Relaxed surfaces of CsNaS4Zr6P4Co2 (R-3m)

Miller indices refer to the conventional cell with roughly a = 3.9 Å, c = 82.3 Å. A slab's termination, or an adsorbate's site, needn't be the most stable one. Unless it was free, the lattice is the bulk crystal's, which may come from another functional.

A (0001) slab (4 Co, 2 Cs, 2 Na, 8 P, 8 S and 12 Zr atoms), relaxed in r2SCAN:
36
Lattice="3.8339 0 0 0 6.6405 0 0 0 43.9946" pbc="T T F"
Cs 0 6.634 8.335
S 0 2.216 10.824
S 1.917 5.533 10.823
Zr 1.917 1.123 12.191
Zr 0 4.414 12.192
P 1.917 3.322 13.995
P 0 6.64 13.989
Co 1.917 1.11 14.537
Co 0 4.425 14.536
Zr 0 2.212 15.8
Zr 1.917 5.536 15.802
P 1.917 1.107 17.219
P 0 4.427 17.217
Zr 0 0 18.664
Zr 1.917 3.322 18.664
S 0 2.214 20.175
S 1.917 5.534 20.176
Na 1.917 1.107 21.997
Na 0 4.427 21.997
S 0 0 23.819
S 1.917 3.32 23.819
Zr 0 2.214 25.33
Zr 1.917 5.532 25.33
P 1.917 1.106 26.776
P 0 4.427 26.778
Zr 0 0.001 28.195
Zr 1.917 3.318 28.193
Co 1.917 1.103 29.458
Co 0 4.429 29.459
P 0 2.214 30.006
P 1.917 5.532 29.999
Zr 1.917 1.091 31.804
Zr 0 4.44 31.803
S 1.917 3.321 33.172
S 0 6.638 33.171
Cs 0 2.22 35.659
